Relaxed crystal structures

LiMnSb (P4/nmm), relaxed in PBE:
{"group": "P4/nmm", "origin": 2, "cell": {"a": 4.17, "c": 6.799}, "sites": [["Mn", "2a", 0.75, 0.25, 0], ["Li", "2c", 0.25, 0.25, 0.3225], ["Sb", "2c", 0.25, 0.25, 0.7473]]}

K5Mn6Sb6 (Cmm2), relaxed in PBE:
{"group": "Cmm2", "cell": {"a": 19.062, "b": 6.35, "c": 8.456}, "sites": [["K", "4d", 0.3343, 0, 0.355], ["K", "4d", 0.1611, 0, 0.6465], ["K", "2b", 0, 0.5, 0.641], ["Mn", "8f", 0.0826, 0.252, 0.0094], ["Mn", "4c", 0.25, 0.25, 0.0044], ["Sb", "2a", 0, 0, 0.8271], ["Sb", "4d", 0.3333, 0, 0.8181], ["Sb", "4d", 0.1661, 0, 0.1918], ["Sb", "2b", 0, 0.5, 0.1956]]}

K5Mn6Sb4As2 (I4/mmm), relaxed in PBE:
{"group": "I4/mmm", "cell": {"a": 4.449, "c": 45.96}, "sites": [["K", "2a", 0, 0, 0], ["K", "4e", 0, 0, 0.3631], ["K", "4e", 0, 0, 0.1917], ["Mn", "8g", 0, 0.5, 0.0722], ["Mn", "4d", 0, 0.5, 0.25], ["Sb", "4e", 0, 0, 0.4607], ["Sb", "4e", 0, 0, 0.1065], ["As", "4e", 0, 0, 0.2794]]}

KMn4Sb2As (P4/mmm), relaxed in PBE:
{"group": "P4/mmm", "cell": {"a": 4.188, "c": 10.685}, "sites": [["K", "1a", 0, 0, 0], ["Mn", "4i", 0, 0.5, 0.3641], ["Sb", "2h", 0.5, 0.5, 0.2073], ["As", "1b", 0, 0, 0.5]]}

Cs5Mn6Sb4As2 (I4/mmm), relaxed in PBE:
{"group": "I4/mmm", "cell": {"a": 4.333, "c": 67.485}, "sites": [["Cs", "2a", 0, 0, 0], ["Cs", "4e", 0, 0, 0.384], ["Cs", "4e", 0, 0, 0.2018], ["Mn", "8g", 0, 0.5, 0.0611], ["Mn", "4d", 0, 0.5, 0.25], ["Sb", "4e", 0, 0, 0.4629], ["Sb", "4e", 0, 0, 0.0854], ["As", "4e", 0, 0, 0.2699]]}

Rb5Mn6Sb4As2 (I4/mmm), relaxed in PBE:
{"group": "I4/mmm", "cell": {"a": 4.313, "c": 60.608}, "sites": [["Rb", "2a", 0, 0, 0], ["Rb", "4e", 0, 0, 0.3778], ["Rb", "4e", 0, 0, 0.1995], ["Mn", "8g", 0, 0.5, 0.0649], ["Mn", "4d", 0, 0.5, 0.25], ["Sb", "4e", 0, 0, 0.4619], ["Sb", "4e", 0, 0, 0.092], ["As", "4e", 0, 0, 0.2724]]}

Na5Mn6Sb4As2 (I4/mmm), relaxed in PBE:
{"group": "I4/mmm", "cell": {"a": 4.279, "c": 41.809}, "sites": [["Na", "2a", 0, 0, 0], ["Na", "4e", 0, 0, 0.3593], ["Na", "4e", 0, 0, 0.1927], ["Mn", "8g", 0, 0.5, 0.0765], ["Mn", "4d", 0, 0.5, 0.25], ["Sb", "4e", 0, 0, 0.4616], ["Sb", "4e", 0, 0, 0.1159], ["As", "4e", 0, 0, 0.2837]]}

Na5Mn6Sb4P2 (I4/mmm), relaxed in PBE:
{"group": "I4/mmm", "cell": {"a": 4.13, "c": 43.709}, "sites": [["Na", "2a", 0, 0, 0], ["Na", "4e", 0, 0, 0.3515], ["Na", "4e", 0, 0, 0.1961], ["Mn", "8g", 0, 0.5, 0.0829], ["Mn", "4d", 0, 0.5, 0.25], ["Sb", "4e", 0, 0, 0.4563], ["Sb", "4e", 0, 0, 0.1226], ["P", "4e", 0, 0, 0.2792]]}

K4NaMn6Sb6 (I4/mmm), relaxed in PBE:
{"group": "I4/mmm", "cell": {"a": 4.534, "c": 45.833}, "sites": [["Na", "2a", 0, 0, 0], ["K", "4e", 0, 0, 0.3701], ["K", "4e", 0, 0, 0.1863], ["Mn", "8g", 0, 0.5, 0.0667], ["Mn", "4d", 0, 0.5, 0.25], ["Sb", "4e", 0, 0, 0.4654], ["Sb", "4e", 0, 0, 0.1003], ["Sb", "4e", 0, 0, 0.2842]]}
